Relaxed point defects in Be2Sn2AsP3 (C2)

Each is one defect in a periodic cell, named by the atoms that it adds and removes. Nearby atoms may have rearranged, and its site needn't be the most stable one. Unless it was free, the lattice is the bulk crystal's, which may come from another functional.

S in place of one P atom (As6Be12P17SSn12, charge +1), loosely relaxed in HSE06:
48
Lattice="-3.7053 8.189 -4.8905 3.7053 8.189 4.8905 4.8292 0 -9.7912" pbc="T T T"
Be 1.776 8.193 -12.79
P 2.492 4.126 -11.262
S 2.461 9.592 -11.197
Sn 2.967 2.79 -9.18
Sn 2.996 13.744 -9.177
Sn 3.015 8.197 -9.079
P 1.041 6.849 -8.333
P 1.082 12.337 -8.31
Be 5.478 5.469 -7.899
Be -0.651 8.191 -7.883
Be 5.479 10.921 -7.906
P 3.636 4.416 -7.372
P 3.627 9.891 -7.344
P 3.636 15.344 -7.336
Be 1.783 5.457 -6.786
Be 1.776 10.916 -6.787
P 0.072 4.134 -6.363
P 6.197 6.871 -6.373
P 0.076 9.59 -6.365
Sn 4.18 2.87 -5.486
Sn 4.275 8.261 -5.514
Sn 4.268 13.703 -5.534
As 2.415 1.08 -4.896
As 2.42 6.556 -4.9
As 2.415 12.009 -4.898
Sn 0.557 2.81 -4.272
Sn 0.561 8.258 -4.282
Sn 0.566 13.715 -4.271
P -1.36 6.861 -3.424
P 4.75 9.592 -3.427
Be 3.054 5.466 -3.007
Be 3.041 10.925 -2.999
P 1.216 4.415 -2.453
P 1.21 15.331 -2.455
P 1.19 9.865 -2.447
Be -0.636 5.449 -1.912
Be 5.487 8.185 -1.911
Be -0.637 10.93 -1.899
P 3.784 6.855 -1.472
Sn 1.862 2.803 -0.634
Sn 1.877 8.27 -0.626
Sn 1.854 13.726 -0.633
As 0.012 1.102 0.011
As 0.022 6.549 -0.031
As -0.001 12.014 -0.002
P 2.338 4.129 1.46
P 2.353 9.589 1.469
Be 3.08 8.191 3.002

S in place of one P atom (As6Be12P17SSn12, atomic moments summing to 0.5 μB), relaxed in HSE06:
48
Lattice="-3.7053 8.189 -4.8905 3.7053 8.189 4.8905 4.8292 0 -9.7912" pbc="T T T"
Be 1.766 8.245 -12.849
S 2.445 9.77 -11.451
P 2.475 4.146 -11.272
As 4.798 6.571 -9.798
Sn 2.963 2.812 -9.188
Sn 3.016 13.747 -9.16
Sn 2.874 8.235 -9.122
P 1.089 12.325 -8.33
P 0.991 6.774 -8.238
Be 5.463 5.495 -7.911
Be -0.655 8.165 -7.86
Be 5.462 10.913 -7.901
P 3.62 4.439 -7.378
P 3.632 9.872 -7.331
P 3.652 15.371 -7.327
Be 1.767 5.421 -6.751
Be 1.788 10.913 -6.792
P 6.191 6.868 -6.36
P 0.072 9.593 -6.365
P 0.064 4.109 -6.34
Sn 4.22 2.857 -5.542
Sn 4.265 8.267 -5.522
Sn 4.261 13.726 -5.503
As 2.457 1.069 -4.891
As 2.418 6.557 -4.89
As 2.403 12.02 -4.904
Sn 0.57 2.78 -4.26
Sn 0.562 8.264 -4.278
Sn 0.564 13.75 -4.309
P -1.374 6.877 -3.435
P 4.754 9.611 -3.428
Be 3.058 5.464 -3.007
Be 3.038 10.93 -3.002
P 1.205 4.425 -2.46
P 1.187 9.889 -2.46
P 1.193 15.334 -2.458
Be -0.636 10.991 -1.972
Be -0.645 5.475 -1.9
Be 5.495 8.213 -1.917
P 3.78 6.891 -1.5
Sn 1.854 2.816 -0.64
Sn 1.824 8.265 -0.64
Sn 1.841 13.718 -0.634
As -0.015 1.111 -0.049
As -0.01 12.003 -0.016
P 2.342 4.185 1.423
P 2.339 9.578 1.455
Be 3.057 8.184 2.974

S in place of one P atom (As6Be12P17SSn12, charge -1), loosely relaxed in HSE06:
48
Lattice="-3.7053 8.189 -4.8905 3.7053 8.189 4.8905 4.8292 0 -9.7912" pbc="T T T"
Be 1.774 8.248 -12.895
S 2.407 9.971 -11.834
P 2.476 4.149 -11.259
As 4.687 6.636 -9.757
As 4.815 11.977 -9.8
Sn 2.98 2.82 -9.173
Sn 2.656 8.389 -9.218
Sn 3.035 13.742 -9.139
P 1.11 12.303 -8.333
P 1.007 6.729 -8.155
Be 5.436 5.516 -7.928
Be 5.445 10.891 -7.869
Be -0.635 8.12 -7.83
P 3.627 4.421 -7.334
P 3.641 9.829 -7.304
P 3.674 15.367 -7.301
Be 1.822 10.904 -6.778
Be 1.772 5.373 -6.717
P 0.085 9.588 -6.36
P 0.069 4.076 -6.308
P 6.188 6.853 -6.345
Sn 4.308 2.775 -5.543
Sn 4.274 8.269 -5.502
Sn 4.279 13.738 -5.445
As 2.489 1.045 -4.865
As 2.43 6.547 -4.875
As 2.405 12.025 -4.896
Sn 0.572 8.261 -4.27
Sn 0.584 13.788 -4.331
Sn 0.581 2.746 -4.232
P -1.369 6.864 -3.441
P 4.778 9.614 -3.408
Be 3.066 5.449 -3.003
Be 3.052 10.923 -2.994
P 1.202 9.892 -2.458
P 1.204 4.418 -2.444
P 1.192 15.333 -2.442
Be -0.613 11.03 -2.017
Be -0.644 5.49 -1.862
Be 5.513 8.22 -1.901
P 3.776 6.911 -1.52
Sn 1.855 2.805 -0.627
Sn 1.772 8.24 -0.63
Sn 1.839 13.693 -0.632
As -0.037 1.094 -0.101
P 2.36 4.24 1.39
P 2.326 9.558 1.456
Be 3.039 8.166 2.953

S in place of one P atom (As6Be12P17SSn12, charge -2, atomic moments summing to 0.6 μB), relaxed in HSE06:
48
Lattice="-3.7053 8.189 -4.8905 3.7053 8.189 4.8905 4.8292 0 -9.7912" pbc="T T T"
Be 1.834 8.178 -13.007
S 2.767 9.609 -11.912
P 2.472 4.15 -11.238
As 4.645 6.678 -9.769
As 4.724 11.957 -9.829
Sn 2.661 8.495 -9.216
Sn 3.016 2.839 -9.126
Sn 2.947 13.74 -9.11
P 1.017 6.777 -8.194
Be 5.39 5.509 -7.92
Be 5.419 10.935 -7.873
Be -0.679 8.132 -7.847
P 3.611 9.902 -7.282
P 3.682 15.393 -7.322
P 3.679 4.334 -7.231
Be 1.816 5.376 -6.748
Be 1.784 10.981 -6.734
P 6.168 6.855 -6.35
P 0.071 9.601 -6.369
Sn 4.256 8.268 -5.518
Sn 4.278 13.763 -5.469
Sn 4.545 2.616 -5.352
As 2.409 6.553 -4.882
As 2.417 12.057 -4.857
As 2.418 1.071 -4.843
Sn 0.532 8.26 -4.282
Sn 0.558 13.793 -4.332
Sn 0.563 2.774 -4.245
P -1.366 6.777 -3.508
P 4.809 9.598 -3.437
P 4.718 4.224 -3.305
Be 3.017 5.514 -2.957
Be 3.119 10.906 -3.014
P 1.285 9.893 -2.504
P 1.181 4.431 -2.43
P 1.161 15.32 -2.435
Be -0.563 10.964 -2.124
Be -0.662 5.483 -1.865
Be 5.505 8.239 -1.87
P 3.738 6.955 -1.489
P 3.789 12.266 -1.46
Sn 1.815 13.626 -0.674
Sn 1.848 2.808 -0.623
Sn 1.752 8.287 -0.613
As -0.053 1.102 -0.124
P 2.336 4.244 1.391
P 2.285 9.614 1.463
Be 3.004 8.187 2.937

S in place of one P atom (As6Be12P17SSn12, charge -3), loosely relaxed in HSE06:
48
Lattice="-3.7053 8.189 -4.8905 3.7053 8.189 4.8905 4.8292 0 -9.7912" pbc="T T T"
Be 1.843 8.15 -13.015
S 2.888 9.538 -12.014
P 2.458 4.145 -11.232
Sn 0.968 10.883 -10.281
As 4.695 6.626 -9.764
As 4.698 11.932 -9.821
Sn 2.65 8.43 -9.283
Sn 3.013 2.845 -9.112
Sn 2.928 13.718 -9.066
P 0.99 6.758 -8.138
Be 5.407 5.5 -7.914
Be 5.402 10.921 -7.86
Be -0.679 8.129 -7.835
P 3.649 4.381 -7.255
P 3.591 9.871 -7.303
P 3.698 15.394 -7.301
Be 1.794 5.367 -6.732
Be 1.778 10.974 -6.729
P 0.074 9.59 -6.356
P 0.099 4.048 -6.331
P 6.164 6.835 -6.324
Sn 4.243 8.265 -5.523
Sn 4.275 13.768 -5.431
As 2.406 6.538 -4.854
As 2.508 1.094 -4.837
As 2.425 12.039 -4.844
Sn 0.523 8.26 -4.255
Sn 0.566 13.783 -4.322
Sn 0.607 2.739 -4.233
P -1.361 6.742 -3.507
P 4.824 9.581 -3.426
P 4.683 4.243 -3.242
Be 3.147 10.894 -3.004
Be 3.014 5.531 -2.906
P 1.325 9.892 -2.496
P 1.183 4.412 -2.408
P 1.16 15.31 -2.421
Be -0.527 10.948 -2.127
Be -0.656 5.456 -1.858
Be 5.535 8.249 -1.835
P 3.751 6.979 -1.458
Sn 1.815 13.588 -0.673
Sn 1.859 2.792 -0.592
Sn 1.757 8.291 -0.591
As -0.064 1.095 -0.116
P 2.351 4.231 1.42
P 2.294 9.615 1.486
Be 2.996 8.171 2.951
